Relaxed structures from a DFT study of a Si dangling bond (backed by three Si, a centre of the Pb family) near the interface of Si4O5N2 on Si(001)

They can include metastable forms and reference structures, such as a clean host or a free molecule. Learned potentials proposed many of the starting structures, and made any amorphous part.

A reaction's end (FH7N22O54Si154), relaxed in r2SCAN:
238
Lattice="11.5491 0 0 0 11.5491 0 -0.5436 -0.5228 28.8671" pbc="T T T"
O 10.923 7.273 0.163
O 0.404 11.333 0.294
O 3.314 11.306 0.313
Si 10.31 11.392 0.501
Si 9.308 3.822 0.56
O 5.159 6.004 0.581
Si 4.584 7.516 0.64
Si 4.957 11.233 0.61
Si 2.215 3.54 0.653
Si 5.211 3.262 0.815
Si 9.477 7.428 0.998
Si 2.284 7.569 1.004
Si 1.857 11.333 1.11
Si 9.572 1.769 1.802
O 5.569 8.053 1.824
Si 5.482 5.216 2.025
Si 1.806 5.508 2.014
Si 9.562 9.557 1.957
Si 5.498 1.435 2.123
Si 1.851 1.807 2.225
Si 9.386 5.495 2.219
Si 5.546 9.644 2.271
Si 1.829 9.404 2.366
Si 7.595 1.702 3.252
Si 11.364 1.841 3.4
Si 11.413 5.539 3.414
Si 7.399 5.586 3.406
Si 7.625 9.634 3.38
Si 3.661 5.543 3.495
Si 11.351 9.435 3.504
Si 3.711 1.704 3.62
Si 3.7 9.548 3.725
Si 7.505 3.631 4.722
Si 7.507 7.591 4.692
Si 7.593 -0.084 4.807
Si 11.388 3.685 4.847
Si 11.366 7.478 4.8
Si 11.373 11.43 4.769
Si 3.71 3.667 4.902
Si 3.71 7.496 4.86
Si 3.653 11.428 5.039
Si 9.424 3.683 6.149
Si 9.417 7.515 6.122
Si 1.756 3.666 6.222
Si 5.654 3.655 6.203
Si 1.746 7.516 6.171
Si 5.651 7.539 6.171
Si 1.677 11.418 6.238
Si 5.669 11.41 6.209
Si 9.488 11.426 6.179
Si 5.658 5.609 7.538
Si 9.428 5.613 7.526
Si 1.718 9.458 7.518
Si 5.628 9.465 7.536
Si 9.455 9.462 7.494
Si 1.733 1.764 7.596
Si 5.636 1.751 7.581
Si 9.464 1.777 7.557
Si 1.754 5.612 7.562
Si 3.688 1.738 8.904
Si 7.547 1.746 8.93
Si 11.375 1.765 8.944
Si 3.707 5.618 8.898
Si 7.543 5.616 8.934
Si 11.364 5.617 8.91
Si 3.658 9.482 8.851
Si 7.549 9.475 8.892
Si 11.367 9.47 8.887
Si 3.691 3.663 10.242
Si 3.67 7.584 10.233
Si -0.164 -0.176 10.296
Si 3.67 -0.183 10.264
Si 7.534 -0.175 10.302
Si -0.164 3.683 10.278
Si 7.532 3.67 10.262
Si -0.163 7.573 10.256
Si 7.542 7.57 10.263
Si 5.575 -0.172 11.643
Si 1.78 3.646 11.622
Si 9.45 3.634 11.602
Si 5.602 3.673 11.608
Si 1.76 7.55 11.636
Si 9.473 7.596 11.611
Si 5.591 7.653 11.587
Si 1.776 -0.187 11.667
Si 9.465 -0.171 11.664
Si 9.491 5.605 12.826
Si 5.542 5.687 12.819
Si 1.774 5.579 12.944
Si 1.758 1.737 13.039
Si 5.572 1.748 12.996
Si 9.45 1.747 13.034
Si 1.816 9.449 13.064
Si 5.62 9.513 13.093
Si 9.457 9.481 13.06
Si 7.517 5.766 14.012
Si -0.196 5.461 14.229
Si 3.711 5.674 14.294
Si -0.176 1.677 14.414
Si 7.488 1.72 14.361
Si 3.685 1.793 14.418
Si -0.14 9.408 14.38
Si 3.722 9.453 14.518
Si 7.558 9.617 14.493
Si 7.332 3.857 15.264
Si -0.118 7.367 15.535
Si 7.52 7.534 15.556
Si 3.646 3.796 15.712
Si -0.186 -0.261 15.801
Si 3.735 -0.11 15.815
Si -0.244 3.607 15.763
Si 3.742 7.47 15.87
Si 7.616 -0.019 16.029
Si 9.063 3.865 16.732
Si 9.469 7.08 16.744
Si 5.64 4.441 16.795
Si 5.791 6.793 16.943
Si 1.694 6.881 16.94
Si 1.743 0.158 17.023
H 1.714 1.657 17.017
Si 1.766 4.375 17.039
Si 5.587 -0.041 17.304
N 9.329 5.422 17.401
Si 9.654 -0.078 17.451
O 8.307 2.746 17.746
H 11.169 3.225 17.926
O 5.395 10.115 18.212
O 6.065 3.95 18.34
O 1.393 7.812 18.264
N 5.657 1.348 18.416
N 9.703 7.658 18.366
O 9.369 10.216 18.432
O 10.229 1.031 18.52
O 2.072 3.693 18.511
O 6.314 6.968 18.493
Si 6.918 2.587 18.599
F 10.928 3.353 18.842
Si 9.726 6.046 18.932
Si 1.853 -0.056 19.365
O -0.337 5.705 19.448
Si 9.352 8.934 19.409
O 3.451 8.668 19.542
Si 4.45 9.948 19.549
N 3.573 -0.101 19.595
Si 1.849 8.373 19.709
Si 4.544 1.327 19.781
N 1.056 1.478 19.939
Si 7.15 7.037 19.887
Si 10.864 1.328 20.014
Si 1.928 3.041 20.003
N 7.788 8.645 20.047
O 7.427 2.292 20.098
N 8.518 5.914 20.114
N 1.216 9.982 20.058
N 3.484 2.524 20.566
O 10.382 9.01 20.717
O 7.571 -0.314 20.839
Si 0.487 5.759 20.831
O 1.439 7.138 20.755
O 5.412 9.717 20.827
O 10.626 -0.028 20.869
O 1.323 4.316 20.916
H 6.148 6.77 20.92
O 10.126 2.422 20.966
Si 7.015 9.736 21.096
Si 7.049 1.177 21.241
Si -0.095 10.178 21.159
N 5.369 1.158 21.33
Si 9.038 5.636 21.725
N 10.772 5.86 22.034
H 2.905 0.51 22.074
Si 3.879 1.604 22.064
O 8.632 4.154 22.224
Si 9.23 2.656 22.3
O 7.95 1.665 22.489
O 8.117 6.691 22.546
O 7.311 9.262 22.63
O 0.528 10.347 22.662
Si 7.239 7.795 23.32
O 5.652 7.397 23.362
O 3.95 2.034 23.638
O 10.137 2.454 23.61
Si 10.971 6.141 23.724
H 1.231 4.671 23.757
O 10.811 7.723 24.081
Si 1.004 10.876 24.147
H 7.087 4.358 24.334
N 0.872 5.439 24.31
O 3.235 8.074 24.326
O 2.512 -0.078 24.355
O 9.654 5.513 24.458
O 0.049 0.541 24.61
Si 4.714 7.491 24.679
Si 3.583 1.024 24.904
N 7.843 7.726 24.922
Si 10.489 1.655 24.96
N 0.884 9.474 25.119
N 7.118 4.932 25.165
Si 8.394 6.065 25.317
Si 10.915 8.74 25.346
O 4.917 0.252 25.409
O 4.606 6.008 25.369
O 9.795 9.899 25.433
Si 2.204 8.49 25.53
O 9.22 0.908 25.634
N 5.384 8.6 25.812
O 11.028 2.764 25.991
Si 1.361 5.534 25.964
Si 7.065 8.812 26.03
N 7.277 10.534 26.015
O 3.037 1.935 26.126
Si 5.74 5.127 26.16
O 1.817 7.065 26.205
Si 8.904 10.994 26.248
O 2.487 4.455 26.397
Si 5.936 -0.098 26.64
O 2.966 9.367 26.643
O 10.892 7.905 26.727
N 5.106 3.654 26.785
N 8.88 6.139 26.943
Si 3.413 3.268 27.007
N 0.018 5.243 27.011
Si 4.459 9.085 27.161
O 6.497 1.28 27.288
Si -0.379 3.604 27.354
O 6.302 6.016 27.411
Si 10.469 6.497 27.425
O 7.457 8.365 27.55
O 9.222 10.973 27.842
Si 6.091 2.734 27.915
Si 7.633 6.779 27.943
N 5.106 10.522 27.869
O 0.734 2.816 28.207
O 4.379 7.871 28.209
O 9.903 3.587 28.323
O 7.445 3.426 28.463
H 1.219 7.289 28.518
N 3.205 2.965 28.723

A reaction's end (FH7N22O54Si154), relaxed in r2SCAN:
238
Lattice="11.5491 0 0 0 11.5491 0 -0.5436 -0.5228 28.8671" pbc="T T T"
O 10.913 7.273 0.169
O 0.397 11.349 0.306
O 3.306 11.323 0.324
Si 10.303 11.402 0.518
Si 9.3 3.831 0.564
O 5.152 6.017 0.592
Si 4.949 11.247 0.622
Si 2.209 3.555 0.672
Si 4.576 7.528 0.653
Si 5.202 3.274 0.826
Si 9.468 7.437 1.005
Si 2.276 7.584 1.012
Si 1.849 11.349 1.122
Si 9.563 1.782 1.812
O 5.554 8.065 1.842
Si 5.475 5.229 2.036
Si 1.8 5.525 2.027
Si 9.556 9.567 1.968
Si 5.489 1.449 2.135
Si 1.843 1.822 2.24
Si 9.381 5.504 2.225
Si 5.536 9.658 2.284
Si 1.821 9.418 2.376
Si 7.586 1.717 3.262
Si 11.355 1.857 3.411
Si 7.393 5.598 3.414
Si 11.405 5.555 3.425
Si 7.617 9.647 3.389
Si 3.655 5.559 3.507
Si 11.343 9.449 3.515
Si 3.703 1.72 3.633
Si 3.691 9.564 3.736
Si 7.495 3.646 4.733
Si 7.499 7.605 4.701
Si 7.584 -0.069 4.815
Si 11.356 7.493 4.811
Si 11.362 11.446 4.779
Si 3.7 3.684 4.914
Si 11.377 3.701 4.858
Si 3.7 7.512 4.871
Si 3.642 11.445 5.05
Si 9.406 7.531 6.133
Si 1.665 -0.113 6.248
Si 9.477 -0.106 6.189
Si 1.745 3.683 6.233
Si 5.643 3.673 6.214
Si 9.413 3.7 6.161
Si 1.736 7.533 6.183
Si 5.641 7.555 6.18
Si 5.659 11.427 6.216
Si 5.646 5.628 7.549
Si 9.415 5.63 7.538
Si 1.705 9.477 7.527
Si 5.617 9.484 7.542
Si 9.442 9.479 7.504
Si 1.72 1.782 7.607
Si 5.624 1.767 7.589
Si 9.452 1.794 7.567
Si 1.743 5.629 7.574
Si 3.676 1.757 8.913
Si 7.534 1.763 8.939
Si 3.695 5.638 8.911
Si 7.53 5.635 8.946
Si 11.352 5.636 8.921
Si 3.647 9.503 8.856
Si 7.534 9.495 8.9
Si 11.355 9.49 8.896
Si 11.362 1.784 8.954
Si 3.656 7.609 10.24
Si -0.178 -0.157 10.306
Si 3.656 -0.164 10.273
Si 7.519 -0.157 10.313
Si -0.177 3.702 10.289
Si 3.68 3.68 10.253
Si 7.517 3.687 10.271
Si -0.177 7.594 10.265
Si 7.524 7.593 10.271
Si 1.769 3.667 11.629
Si 5.591 3.69 11.623
Si 9.434 3.655 11.61
Si 1.747 7.577 11.642
Si 9.455 7.622 11.615
Si 5.574 7.672 11.597
Si 1.763 -0.165 11.677
Si 5.558 -0.152 11.654
Si 9.45 -0.148 11.674
Si 9.471 5.632 12.823
Si 5.525 5.706 12.831
Si 1.764 5.606 12.942
Si 1.747 1.759 13.049
Si 5.558 1.763 13.013
Si 9.437 1.768 13.044
Si 1.795 9.475 13.078
Si 5.601 9.533 13.102
Si 9.443 9.505 13.07
Si 7.502 5.789 14.018
Si -0.209 5.479 14.207
Si 3.692 5.683 14.305
Si -0.189 1.72 14.42
Si 7.478 1.743 14.376
Si 3.67 1.82 14.435
Si -0.161 9.436 14.403
Si 3.702 9.464 14.527
Si 7.543 9.634 14.5
Si 7.305 3.883 15.271
Si -0.133 7.379 15.529
Si 7.504 7.557 15.566
Si 3.605 3.817 15.743
Si -0.197 -0.215 15.818
Si 3.721 -0.096 15.816
Si -0.274 3.655 15.759
Si 3.72 7.478 15.877
Si 7.602 -0.008 16.045
Si 9.062 3.893 16.706
Si 9.457 7.1 16.746
Si 5.614 4.455 16.8
Si 5.772 6.807 16.948
Si 1.673 6.869 16.938
Si 1.737 0.172 17.038
Si 1.686 4.359 17.048
H 1.715 1.67 17.064
Si 5.57 -0.035 17.306
N 9.287 5.45 17.39
Si 9.645 -0.066 17.481
O 8.29 2.741 17.711
O 5.381 10.119 18.212
O 6.06 3.958 18.342
O 1.381 7.811 18.26
N 5.64 1.355 18.417
H 10.413 2.453 18.365
N 9.723 7.659 18.375
O 1.998 3.676 18.523
O 6.299 6.989 18.498
O 9.458 10.239 18.494
O 10.191 1.072 18.619
Si 6.909 2.593 18.584
F 10.743 3.36 18.571
Si 9.715 6.034 18.923
Si 1.846 -0.075 19.375
O -0.363 5.636 19.449
Si 9.377 8.923 19.429
N 3.564 -0.106 19.607
O 3.444 8.662 19.55
Si 4.443 9.944 19.552
Si 1.842 8.356 19.704
Si 4.528 1.332 19.78
Si 7.146 7.055 19.884
N 1.034 1.451 19.985
Si 1.896 3.033 20.013
N 7.797 8.662 20.04
O 7.437 2.292 20.08
N 8.507 5.928 20.112
N 1.207 9.964 20.067
Si 10.875 1.26 20.152
N 3.458 2.519 20.566
O 1.422 7.114 20.741
O 7.566 -0.3 20.837
Si 0.465 5.739 20.828
O 10.396 8.959 20.751
O 5.415 9.717 20.824
O 1.298 4.296 20.941
H 6.148 6.803 20.924
O 10.604 -0.092 20.963
O 10.144 2.413 21.012
Si 7.017 9.746 21.092
Si 7.042 1.191 21.231
Si -0.078 10.117 21.2
N 5.363 1.179 21.325
Si 9.026 5.652 21.722
N 10.758 5.869 22.037
H 2.911 0.501 22.085
Si 3.871 1.608 22.066
O 8.62 4.165 22.218
Si 9.213 2.673 22.327
O 7.935 1.678 22.487
O 8.104 6.7 22.55
O 7.311 9.271 22.626
O 0.571 10.3 22.683
Si 7.229 7.808 23.323
O 5.641 7.418 23.369
O 3.94 2.039 23.641
O 10.105 2.477 23.644
Si 10.961 6.153 23.727
H 1.233 4.694 23.755
O 10.807 7.738 24.086
Si 1.008 10.87 24.166
H 7.068 4.378 24.333
N 0.861 5.449 24.316
O 3.223 8.087 24.343
O 2.508 -0.071 24.377
O 9.644 5.528 24.462
O 0.031 0.54 24.573
Si 4.705 7.506 24.689
Si 3.58 1.035 24.914
N 7.834 7.738 24.925
Si 10.488 1.655 24.973
N 7.107 4.944 25.169
N 0.876 9.483 25.154
Si 8.383 6.076 25.322
O 4.916 0.267 25.417
O 4.597 6.021 25.374
Si 10.906 8.745 25.36
O 9.786 9.903 25.447
Si 2.196 8.494 25.554
O 9.225 0.912 25.657
N 5.377 8.614 25.822
O 11.057 2.751 26.001
Si 1.349 5.539 25.971
Si 7.058 8.824 26.037
N 7.271 10.546 26.025
O 3.032 1.945 26.135
Si 5.73 5.138 26.167
O 1.809 7.067 26.221
Si 8.898 10.998 26.266
O 2.477 4.461 26.401
Si 5.932 -0.085 26.651
O 10.881 7.902 26.735
O 2.96 9.37 26.665
N 5.097 3.665 26.794
N 8.867 6.145 26.948
Si 3.404 3.279 27.018
N 0.005 5.243 27.014
Si 4.457 9.096 27.176
O 6.492 1.294 27.298
Si -0.383 3.603 27.362
O 6.291 6.027 27.416
Si 10.457 6.496 27.432
O 7.452 8.374 27.555
Si 6.081 2.747 27.926
N 5.1 10.536 27.88
O 9.211 10.974 27.859
Si 7.624 6.788 27.95
O 0.722 2.826 28.232
O 4.385 7.882 28.224
O 9.882 3.579 28.307
O 7.43 3.444 28.479
H 1.208 7.303 28.526
N 3.195 2.98 28.734

A reaction's end (FH7N22O54Si154), relaxed in r2SCAN:
238
Lattice="11.5491 0 0 0 11.5491 0 -0.5436 -0.5228 28.8671" pbc="T T T"
O 10.912 7.295 0.167
O 0.394 11.349 0.294
O 3.302 11.324 0.32
Si 10.299 11.421 0.492
Si 2.193 3.556 0.646
Si 9.296 3.845 0.57
O 5.147 6.023 0.589
Si 4.569 7.535 0.65
Si 4.945 11.252 0.622
Si 5.195 3.282 0.823
Si 9.467 7.449 1.005
Si 2.268 7.587 1.01
Si 1.843 11.35 1.115
Si 9.557 1.789 1.807
O 5.549 8.07 1.838
Si 5.467 5.235 2.034
Si 1.787 5.524 2.015
Si 9.547 9.582 1.956
Si 5.482 1.456 2.131
Si 1.832 1.826 2.225
Si 9.372 5.517 2.229
Si 5.53 9.662 2.284
Si 1.813 9.422 2.374
Si 7.579 1.72 3.259
Si 11.349 1.859 3.407
Si 7.383 5.604 3.416
Si 11.398 5.558 3.424
Si 7.611 9.652 3.386
Si 3.642 5.559 3.5
Si 11.333 9.456 3.509
Si 3.691 1.723 3.623
Si 3.683 9.565 3.735
Si 7.489 3.648 4.731
Si 7.49 7.61 4.702
Si 7.576 -0.065 4.814
Si 11.348 7.498 4.809
Si 11.356 11.448 4.779
Si 3.69 3.684 4.908
Si 11.371 3.702 4.855
Si 3.69 7.511 4.869
Si 3.633 11.448 5.046
Si 9.399 7.532 6.134
Si 1.66 -0.113 6.25
Si 9.47 -0.104 6.188
Si 1.739 3.681 6.232
Si 5.634 3.67 6.209
Si 9.407 3.7 6.159
Si 1.728 7.533 6.183
Si 5.632 7.555 6.181
Si 5.649 11.428 6.215
Si 5.639 5.622 7.546
Si 9.409 5.628 7.538
Si 1.7 9.476 7.531
Si 5.607 9.484 7.545
Si 9.434 9.481 7.504
Si 1.716 1.781 7.611
Si 5.616 1.767 7.59
Si 9.446 1.794 7.569
Si 1.736 5.626 7.574
Si 3.671 1.755 8.92
Si 7.526 1.762 8.94
Si 3.69 5.631 8.912
Si 7.521 5.624 8.945
Si 11.346 5.629 8.922
Si 3.64 9.498 8.867
Si 7.526 9.495 8.902
Si 11.347 9.488 8.897
Si 11.356 1.782 8.957
Si 3.653 7.597 10.246
Si -0.183 -0.16 10.308
Si 3.651 -0.166 10.283
Si 7.511 -0.155 10.317
Si -0.184 3.696 10.296
Si 3.675 3.678 10.263
Si 7.511 3.679 10.281
Si -0.184 7.588 10.261
Si 7.514 7.583 10.263
Si 9.428 3.639 11.623
Si 1.761 3.661 11.64
Si 5.585 3.686 11.637
Si 1.739 7.565 11.641
Si 9.444 7.598 11.603
Si 5.575 7.665 11.603
Si 1.755 -0.167 11.686
Si 5.554 -0.152 11.666
Si 9.444 -0.155 11.675
Si 9.464 5.619 12.833
Si 5.53 5.704 12.846
Si 5.543 1.761 13.033
Si 1.741 5.6 12.954
Si 9.425 9.48 13.043
Si 1.733 1.755 13.066
Si 9.438 1.751 13.063
Si 1.799 9.463 13.073
Si 5.606 9.527 13.109
Si 7.507 5.774 14.048
Si -0.231 5.448 14.236
Si 3.68 5.705 14.296
Si 7.471 1.72 14.386
Si -0.179 9.387 14.353
Si -0.19 1.704 14.457
Si 3.65 1.834 14.46
Si 3.707 9.474 14.532
Si 7.552 9.613 14.505
Si 7.329 3.855 15.291
Si -0.136 7.365 15.523
Si 7.526 7.546 15.599
Si 3.588 3.86 15.739
Si 3.736 -0.093 15.845
Si -0.272 3.64 15.823
Si -0.222 11.244 15.775
Si 3.735 7.489 15.878
Si 7.628 -0.033 16.048
Si 9.071 3.863 16.753
Si 5.619 4.433 16.794
Si 9.486 7.086 16.785
Si 1.678 6.913 16.928
Si 1.694 0.09 17.018
F 1.477 1.722 17.014
Si 5.78 6.789 16.959
Si 1.674 4.432 17.081
Si 5.617 -0.092 17.332
N 9.285 5.431 17.42
Si 9.68 -0.061 17.47
H 3.917 2.067 17.706
O 8.33 2.764 17.8
H 3.266 2.361 17.908
O 1.365 7.879 18.232
O 5.366 10.053 18.209
O 6.014 3.881 18.329
N 9.781 7.629 18.427
O 10.261 1.1 18.512
N 5.76 1.248 18.49
O 6.283 6.958 18.519
O 9.464 10.227 18.47
Si 6.933 2.569 18.625
O 1.939 3.823 18.598
Si 9.703 6 18.957
Si 1.859 -0.077 19.381
Si 9.388 8.93 19.433
O 11.129 5.428 19.474
N 3.579 -0.123 19.611
O 3.421 8.644 19.583
Si 4.438 9.912 19.561
Si 1.81 8.363 19.705
Si 4.566 1.297 19.803
N 1.067 1.488 19.928
Si 7.137 7.054 19.898
Si 10.884 1.32 20.015
Si 1.93 3.053 20.038
N 7.801 8.656 20.024
O 7.418 2.341 20.145
N 8.484 5.916 20.132
N 1.202 9.977 20.09
N 3.5 2.52 20.566
O 1.36 7.082 20.68
O 7.568 -0.306 20.82
Si 0.444 5.685 20.832
O 10.372 9.027 20.775
O 5.42 9.697 20.826
O 10.622 -0.004 20.897
O 10.16 2.496 20.877
H 6.142 6.828 20.946
O 1.32 4.278 21.018
Si 7.025 9.74 21.081
Si -0.101 10.193 21.196
Si 7.06 1.183 21.252
N 5.378 1.152 21.366
Si 9.014 5.638 21.738
N 10.747 5.87 22.038
H 2.903 0.532 22.09
Si 3.886 1.619 22.079
O 8.639 4.145 22.228
Si 9.274 2.663 22.254
O 8.023 1.639 22.469
O 8.095 6.683 22.568
O 7.328 9.267 22.614
O 0.523 10.385 22.69
Si 7.232 7.812 23.326
O 5.642 7.431 23.37
O 10.211 2.439 23.544
O 3.947 2.056 23.651
H 1.249 4.723 23.744
Si 10.959 6.163 23.726
O 10.8 7.749 24.076
Si 1.01 10.897 24.178
H 7.079 4.375 24.343
N 0.862 5.464 24.313
O 3.227 8.094 24.338
O 2.522 -0.067 24.37
O 9.648 5.534 24.468
O 0.069 0.564 24.661
Si 4.707 7.515 24.69
Si 3.584 1.044 24.917
Si 10.491 1.678 24.939
N 7.836 7.748 24.928
N 0.879 9.488 25.134
N 7.109 4.952 25.172
Si 8.384 6.085 25.325
Si 10.905 8.76 25.347
O 4.918 0.277 25.421
O 4.6 6.03 25.373
O 9.79 9.923 25.428
Si 2.198 8.505 25.546
O 9.203 0.93 25.582
N 5.378 8.622 25.823
O 10.98 2.805 25.977
Si 1.349 5.553 25.968
Si 7.06 8.835 26.039
N 7.272 10.557 26.022
O 3.029 1.953 26.136
Si 5.732 5.147 26.167
O 1.811 7.081 26.22
Si 8.899 11.027 26.233
O 2.478 4.473 26.396
Si 5.933 -0.077 26.654
O 10.877 7.922 26.725
O 2.96 9.385 26.656
N 5.096 3.674 26.793
Si 3.402 3.289 27.014
N 0.005 5.263 27.013
N 8.869 6.157 26.951
Si 4.454 9.105 27.174
O 6.493 1.301 27.302
Si -0.398 3.625 27.351
O 6.291 6.038 27.417
Si 10.458 6.517 27.43
O 7.453 8.386 27.557
O 9.228 11.028 27.826
Si 6.081 2.756 27.926
N 5.1 10.543 27.881
Si 7.623 6.798 27.951
O 0.725 2.831 28.188
O 4.375 7.891 28.221
O 9.897 3.607 28.337
O 7.435 3.451 28.471
H 1.205 7.313 28.523
N 3.19 2.987 28.728

A reaction's end (FH5N22O54Si154), relaxed in r2SCAN:
236
Lattice="11.5491 0 0 0 11.5491 0 -0.5436 -0.5228 28.8671" pbc="T T T"
O 10.91 7.294 0.165
O 0.395 11.349 0.297
O 3.304 11.323 0.323
Si 10.3 11.419 0.496
Si 2.194 3.556 0.648
Si 9.297 3.844 0.569
O 5.149 6.024 0.59
Si 4.946 11.252 0.624
Si 4.571 7.535 0.651
Si 5.195 3.283 0.823
Si 9.465 7.448 1.005
Si 2.271 7.587 1.011
Si 1.845 11.349 1.118
Si 9.56 1.788 1.809
O 5.553 8.07 1.838
Si 5.469 5.235 2.035
Si 1.79 5.524 2.017
Si 9.55 9.58 1.959
Si 5.484 1.456 2.132
Si 1.835 1.826 2.227
Si 9.374 5.516 2.229
Si 5.532 9.662 2.285
Si 1.816 9.421 2.376
Si 7.582 1.719 3.261
Si 11.352 1.857 3.408
Si 7.386 5.603 3.417
Si 11.401 5.557 3.425
Si 7.614 9.651 3.389
Si 3.645 5.558 3.502
Si 11.336 9.453 3.512
Si 3.694 1.722 3.626
Si 3.686 9.564 3.738
Si 7.494 3.647 4.732
Si 7.495 7.608 4.705
Si 7.58 -0.067 4.817
Si 11.352 7.496 4.811
Si 11.36 11.447 4.781
Si 3.695 3.684 4.911
Si 11.376 3.7 4.856
Si 3.695 7.51 4.872
Si 3.638 11.447 5.049
Si 9.404 7.529 6.137
Si 9.475 -0.107 6.191
Si 1.743 3.68 6.234
Si 5.64 3.669 6.213
Si 9.412 3.697 6.16
Si 1.732 7.531 6.186
Si 5.637 7.553 6.185
Si 5.654 11.426 6.219
Si 1.664 11.434 6.252
Si 9.416 5.624 7.539
Si 1.705 9.474 7.533
Si 5.614 9.481 7.55
Si 9.441 9.478 7.508
Si 1.721 1.78 7.612
Si 5.622 1.766 7.593
Si 9.452 1.792 7.57
Si 1.742 5.625 7.576
Si 5.646 5.621 7.551
Si 3.677 1.753 8.921
Si 7.534 1.759 8.943
Si 3.696 5.629 8.914
Si 7.531 5.622 8.949
Si 11.351 5.627 8.925
Si 3.646 9.496 8.869
Si 7.535 9.491 8.908
Si 11.354 9.485 8.902
Si 11.362 1.779 8.959
Si 3.659 7.595 10.249
Si -0.177 -0.161 10.312
Si 3.658 -0.168 10.284
Si 7.522 -0.157 10.321
Si -0.177 3.694 10.299
Si 3.682 3.676 10.264
Si 7.52 3.676 10.284
Si -0.176 7.585 10.268
Si 7.53 7.58 10.27
Si 9.437 3.641 11.626
Si 1.769 3.659 11.641
Si 5.593 3.682 11.637
Si 1.746 7.557 11.648
Si 9.457 7.604 11.62
Si 5.585 7.657 11.6
Si 1.762 -0.169 11.687
Si 5.563 -0.157 11.664
Si 9.455 -0.152 11.684
Si 9.477 5.618 12.842
Si 5.537 5.699 12.847
Si 5.554 1.755 13.032
Si 1.754 5.591 12.964
Si 1.745 1.754 13.066
Si 9.448 1.757 13.071
Si 1.802 9.46 13.071
Si 5.621 9.519 13.1
Si 9.44 9.491 13.064
Si 7.514 5.779 14.045
Si -0.219 5.447 14.249
Si 3.695 5.68 14.308
Si 7.478 1.727 14.388
Si -0.16 9.41 14.379
Si -0.175 1.717 14.461
Si 3.662 1.815 14.46
Si 3.719 9.445 14.509
Si 7.555 9.624 14.514
Si 7.325 3.863 15.29
Si -0.13 7.371 15.528
Si 7.529 7.552 15.596
Si -0.199 -0.265 15.8
Si 3.747 -0.134 15.811
Si -0.262 3.638 15.844
Si 3.603 3.828 15.756
Si 3.734 7.478 15.873
Si 7.62 -0.015 16.059
Si 9.066 3.865 16.75
Si 5.62 4.45 16.803
Si 9.486 7.09 16.783
Si 1.682 6.901 16.93
Si 1.744 0.094 17.023
Si 5.779 6.802 16.952
F 1.771 1.738 17.068
Si 1.702 4.413 17.084
Si 5.584 -0.05 17.319
N 9.283 5.434 17.417
Si 9.675 -0.048 17.475
O 8.303 2.762 17.78
O 1.368 7.871 18.232
O 5.37 10.104 18.223
O 6.039 3.953 18.35
N 5.649 1.341 18.431
N 9.776 7.635 18.425
O 10.245 1.115 18.519
O 6.278 6.976 18.512
O 9.465 10.234 18.47
Si 6.901 2.598 18.607
O 1.985 3.822 18.598
Si 9.699 6.005 18.954
Si 1.844 -0.076 19.38
Si 9.381 8.935 19.431
O 11.127 5.433 19.469
N 3.562 -0.108 19.619
O 3.417 8.661 19.573
Si 4.431 9.933 19.563
Si 1.808 8.365 19.701
Si 4.539 1.32 19.796
N 1.054 1.491 19.921
Si 7.131 7.057 19.892
Si 10.874 1.325 20.02
Si 1.925 3.055 20.029
N 7.793 8.659 20.021
O 7.405 2.315 20.11
N 8.48 5.92 20.128
N 1.191 9.977 20.087
N 3.485 2.527 20.57
O 1.358 7.085 20.68
O 7.557 -0.307 20.809
Si 0.44 5.688 20.828
O 10.361 9.03 20.776
O 5.409 9.702 20.829
O 10.615 -0.001 20.9
O 10.151 2.502 20.882
H 6.137 6.827 20.94
O 1.308 4.277 21.01
Si 7.015 9.74 21.078
Si 7.049 1.181 21.237
Si -0.11 10.194 21.196
N 5.368 1.158 21.349
Si 9.01 5.644 21.735
N 10.743 5.873 22.035
H 2.894 0.531 22.088
Si 3.879 1.617 22.076
O 8.628 4.151 22.225
Si 9.261 2.668 22.255
O 8.006 1.647 22.454
O 8.092 6.689 22.565
O 7.322 9.271 22.612
O 0.519 10.384 22.689
Si 7.228 7.816 23.325
O 5.639 7.433 23.37
O 10.19 2.442 23.549
O 3.949 2.051 23.648
H 1.243 4.722 23.741
Si 10.956 6.165 23.723
O 10.798 7.751 24.075
Si 1.005 10.899 24.176
H 7.075 4.381 24.339
N 0.859 5.466 24.311
O 3.225 8.097 24.338
O 2.517 -0.065 24.37
O 9.644 5.536 24.464
O 0.063 0.567 24.653
Si 4.705 7.517 24.69
Si 3.582 1.044 24.916
Si 10.485 1.679 24.941
N 7.834 7.751 24.927
N 0.877 9.49 25.134
N 7.107 4.955 25.17
Si 8.382 6.088 25.323
Si 10.903 8.761 25.346
O 4.916 0.276 25.422
O 4.598 6.032 25.374
O 9.788 9.924 25.429
Si 2.196 8.507 25.546
O 9.202 0.931 25.59
N 5.376 8.624 25.824
O 10.983 2.804 25.976
Si 1.347 5.554 25.966
Si 7.058 8.836 26.039
N 7.271 10.558 26.024
O 3.029 1.955 26.133
Si 5.73 5.148 26.167
O 1.808 7.082 26.218
Si 8.898 11.026 26.237
O 2.476 4.474 26.394
Si 5.931 -0.076 26.655
O 10.876 7.922 26.724
O 2.958 9.385 26.658
N 5.096 3.676 26.793
N 8.867 6.158 26.948
Si 3.401 3.291 27.013
N 0.004 5.264 27.011
Si 4.452 9.106 27.175
O 6.491 1.303 27.301
Si -0.398 3.625 27.35
O 6.29 6.039 27.417
Si 10.456 6.517 27.428
O 7.452 8.386 27.557
O 9.227 11.024 27.83
Si 6.079 2.757 27.926
N 5.099 10.543 27.882
Si 7.622 6.799 27.951
O 0.725 2.832 28.19
O 4.375 7.892 28.222
O 9.895 3.606 28.334
O 7.434 3.451 28.472
H 1.207 7.312 28.525
N 3.19 2.988 28.728
